Relaxed structures: I-42d AgAlS2(101) on I-42d AgGaS2(101)

1 cell of AgAlS2(101) on 1 of AgGaS2(101), with [010] along [010]; the film is strained by +0.5% and +0.4% in the plane and −0.4% along its normal. The learned potential PET-MAD placed the film on the substrate, for up to three pairs of terminations. DFT then relaxed up to 6 Å on each side of the interface, with the rest of the substrate held and the rest of the film rigid, and the same atoms of each slab alone.

The interface (18 Ag, 8 Al, 10 Ga and 36 S atoms), relaxed in r2SCAN+rVV10:
72
Lattice="5.7346 0 0 2.8673 5.9002 0 0 0 57.6" pbc="T T F"
S 4.384 3.413 6.96
S 1.589 1.16 7.756
Ga 5.394 5.062 7.971
Ga 2.873 2.864 8.526
S 7.289 4.713 9.086
Ag 5.861 0.816 9.795
S 4.058 2.475 10.465
Ag 5.728 4.291 11.058
S 1.434 0.329 11.913
Ga 2.867 2.046 12.349
S 7.386 3.87 12.976
Ga 2.867 5.693 13.602
S 4.301 1.511 14.039
Ag 5.735 3.44 14.855
S 4.084 5.263 15.482
Ag 2.867 1.186 16.108
S 7.168 3.115 16.925
Ga 2.867 4.833 17.361
S 4.518 0.756 17.988
Ga 5.735 2.58 18.614
S 4.301 4.298 19.051
Ag 2.867 0.326 19.867
S 1.216 2.15 20.494
Ag 2.867 3.973 21.12
S 4.301 0.002 21.936
Ga 5.735 1.72 22.373
S 4.518 3.543 23
Ga 5.735 5.367 23.626
S 1.434 1.184 24.063
Ag 2.867 3.113 24.879
S 6.951 4.937 25.506
Ag 5.717 0.874 26.122
S 4.298 2.808 26.952
Ga 5.729 4.527 27.387
S 1.646 0.455 28.003
Ga 2.857 2.279 28.635
S 7.158 3.996 29.083
Ag 5.723 0.031 29.871
S 4.057 1.842 30.526
Ag 5.695 3.683 31.137
S 4.28 5.632 31.973
Al 2.844 1.426 32.377
S 1.67 3.252 32.994
Al 2.841 5.074 33.614
S 4.278 0.869 34.029
Ag 5.699 2.821 34.841
S 4.03 4.642 35.479
Ag 2.83 0.562 36.113
S 1.408 2.514 36.933
Al 2.841 4.206 37.343
S 4.537 0.129 37.962
Al 5.708 1.952 38.581
S 4.279 3.648 38.985
Ag 5.703 5.598 39.819
S 1.159 1.52 40.445
Ag 2.836 3.341 41.071
S 7.146 5.291 41.905
Al 5.708 1.087 42.31
S 4.537 2.91 42.929
Al 5.708 4.734 43.548
S 1.412 0.529 43.953
Ag 2.836 2.479 44.787
S 6.894 4.301 45.413
Ag 5.728 0.206 46.054
S 4.274 2.136 46.873
Al 5.709 3.83 47.266
S 4.562 5.669 47.912
Al 2.924 1.553 48.63
S 7.274 3.373 48.849
Ag 8.275 5.661 49.371
Ag 5.523 2.492 50.167
S 3.712 1.078 50.64

The strained slab of I-42d AgAlS2(101) alone (8 Ag, 8 Al and 16 S atoms), relaxed in r2SCAN+rVV10:
32
Lattice="5.7346 0 0 2.8673 5.9002 0 0 0 32" pbc="T T F"
S 4.348 5.635 6.676
S 1.631 3.354 7.478
Al 2.509 1.349 7.668
Al 2.877 5.066 8.226
S 4.402 0.978 8.737
Ag 5.846 2.999 9.47
S 4.011 4.645 10.151
Ag 2.863 0.551 10.718
S 1.423 2.5 11.608
Al 2.841 4.206 12.016
S 4.537 0.129 12.635
Al 5.708 1.952 13.254
S 4.279 3.648 13.659
Ag 5.703 5.598 14.493
S 1.159 1.52 15.119
Ag 2.836 3.341 15.744
S 7.146 5.291 16.578
Al 5.708 1.087 16.983
S 4.537 2.91 17.602
Al 5.708 4.734 18.221
S 1.412 0.529 18.626
Ag 2.836 2.479 19.46
S 6.894 4.301 20.086
Ag 5.728 0.206 20.728
S 4.274 2.136 21.546
Al 5.709 3.83 21.939
S 4.562 5.669 22.586
Al 2.924 1.553 23.304
S 7.274 3.373 23.522
Ag 8.275 5.661 24.044
Ag 5.523 2.492 24.841
S 3.712 1.078 25.314

The interface (18 Ag, 8 Al, 10 Ga and 36 S atoms), relaxed in r2SCAN+rVV10:
72
Lattice="5.7346 0 0 2.8673 5.9002 0 0 0 57.6" pbc="T T F"
S 6.604 5.686 6.955
Ag 2.686 4.28 7.415
Ag 5.454 1.109 8.199
S 4.417 3.369 8.729
Ga 5.815 5.209 8.992
S 1.679 1.091 9.719
Ga 2.863 2.936 10.372
S 7.161 4.65 10.789
Ag 5.754 0.664 11.594
S 4.084 2.476 12.236
Ag 5.735 4.3 12.863
S 1.434 0.329 13.679
Ga 2.867 2.046 14.116
S 7.386 3.87 14.742
Ga 2.867 5.693 15.369
S 4.301 1.511 15.806
Ag 5.735 3.44 16.622
S 4.084 5.263 17.248
Ag 2.867 1.186 17.875
S 7.168 3.115 18.691
Ga 2.867 4.833 19.128
S 4.518 0.756 19.754
Ga 5.735 2.58 20.381
S 4.301 4.298 20.817
Ag 2.867 0.326 21.634
S 1.216 2.15 22.26
Ag 2.867 3.973 22.887
S 4.301 0.002 23.703
Ga 5.735 1.72 24.14
S 4.518 3.543 24.766
Ga 5.735 5.367 25.393
S 1.433 1.184 25.827
Ag 2.854 3.121 26.639
S 6.953 4.956 27.273
Ag 5.728 0.89 27.903
S 4.297 2.824 28.711
Ga 5.734 4.537 29.152
S 1.655 0.464 29.774
Ga 2.866 2.29 30.399
S 7.162 4.001 30.843
Ag 5.732 0.036 31.651
S 4.069 1.855 32.283
Ag 5.717 3.687 32.922
S 4.303 5.642 33.737
Al 2.867 1.436 34.144
S 1.694 3.259 34.767
Al 2.868 5.083 35.384
S 4.303 0.877 35.791
Ag 5.725 2.826 36.623
S 4.05 4.647 37.252
Ag 2.86 0.568 37.877
S 1.435 2.518 38.711
Al 2.865 4.214 39.116
S 4.561 0.137 39.735
Al 5.732 1.961 40.354
S 4.303 3.656 40.759
Ag 5.727 5.606 41.593
S 1.183 1.528 42.219
Ag 2.86 3.35 42.844
S 7.17 5.3 43.679
Al 5.732 1.095 44.084
S 4.561 2.918 44.703
Al 5.732 4.742 45.322
S 1.436 0.537 45.727
Ag 2.858 2.484 46.609
S 6.905 4.306 47.186
Ag 0.122 0.081 47.859
S 4.414 2.078 48.593
Al 5.759 3.884 49.11
Al 2.504 1.701 49.636
S 4.51 5.594 49.849
S 7.234 3.316 50.653

The strained slab of I-42d AgAlS2(101) alone (8 Ag, 8 Al and 16 S atoms), relaxed in r2SCAN+rVV10:
32
Lattice="5.7346 0 0 2.8673 5.9002 0 0 0 32" pbc="T T F"
S 3.737 1.997 6.693
Ag 5.577 0.599 7.115
Ag 5.462 3.322 7.933
S 4.423 5.591 8.466
Al 2.946 1.503 8.697
S 1.724 3.292 9.411
Al 2.871 5.131 10.059
S 4.298 0.917 10.447
Ag 5.756 2.855 11.264
S 4.053 4.659 11.914
Ag 2.863 0.581 12.539
S 1.438 2.531 13.373
Al 2.867 4.226 13.778
S 4.564 0.15 14.398
Al 5.735 1.973 15.017
S 4.306 3.669 15.421
Ag 5.73 5.619 16.255
S 1.186 1.54 16.881
Ag 2.863 3.362 17.506
S 7.173 5.312 18.341
Al 5.735 1.108 18.746
S 4.564 2.931 19.365
Al 5.735 4.755 19.984
S 1.438 0.55 20.389
Ag 2.861 2.497 21.271
S 6.908 4.319 21.848
Ag 0.125 0.094 22.521
S 4.417 2.09 23.255
Al 5.762 3.897 23.772
Al 2.507 1.714 24.298
S 4.513 5.606 24.511
S 7.237 3.329 25.315

The interface (18 Ag, 8 Al, 10 Ga and 36 S atoms), relaxed in r2SCAN+rVV10:
72
Lattice="5.7346 0 0 2.8673 5.9002 0 0 0 57.6" pbc="T T F"
S 6.604 5.686 6.895
Ag 2.686 4.28 7.356
Ag 5.454 1.109 8.14
S 4.417 3.369 8.669
Ga 5.815 5.209 8.933
S 1.679 1.091 9.66
Ga 2.863 2.936 10.313
S 7.161 4.65 10.73
Ag 5.754 0.664 11.534
S 4.084 2.476 12.177
Ag 5.735 4.3 12.804
S 1.434 0.329 13.62
Ga 2.867 2.046 14.057
S 7.386 3.87 14.683
Ga 2.867 5.693 15.31
S 4.301 1.511 15.746
Ag 5.735 3.44 16.563
S 4.084 5.263 17.189
Ag 2.867 1.186 17.816
S 7.168 3.115 18.632
Ga 2.867 4.833 19.069
S 4.518 0.756 19.695
Ga 5.735 2.58 20.322
S 4.301 4.298 20.758
Ag 2.867 0.326 21.575
S 1.216 2.15 22.201
Ag 2.867 3.973 22.828
S 4.301 0.002 23.644
Ga 5.735 1.72 24.081
S 4.518 3.543 24.707
Ga 5.735 5.367 25.334
S 1.41 1.163 25.77
Ag 2.78 3.139 26.509
S 6.952 4.987 27.229
Ag 5.772 0.906 27.905
S 4.261 2.842 28.563
Ga 5.684 4.554 29.072
S 1.606 0.411 29.785
Ga 2.906 2.185 30.253
S 7.159 3.923 30.778
S 4.309 1.617 32.022
Al 5.782 3.335 32.524
S 4.542 5.108 33.02
Al 2.849 0.973 33.702
S 1.417 2.656 34.163
Ag 2.893 4.621 34.862
S 4.088 0.555 35.535
Ag 5.69 2.393 36.257
S 4.309 4.375 36.997
Al 2.9 0.143 37.413
S 1.728 1.967 38.032
Al 2.9 3.79 38.651
S 7.205 5.486 39.056
Ag 5.762 1.536 39.89
S 4.085 3.358 40.516
Ag 5.762 5.179 41.141
S 1.471 1.229 41.975
Al 2.9 2.925 42.381
S 7.463 4.748 42.999
Al 5.767 0.671 43.619
S 4.338 2.367 44.023
Ag 5.762 4.317 44.857
S 1.218 0.239 45.483
Ag 2.92 2.044 46.125
S 7.201 3.974 46.943
Al 2.901 5.668 47.337
S 4.621 1.607 47.983
Al 5.85 3.391 48.701
S 4.466 5.211 48.92
Ag 2.599 1.599 49.441
Ag 2.715 4.33 50.238
S 6.638 2.916 50.711
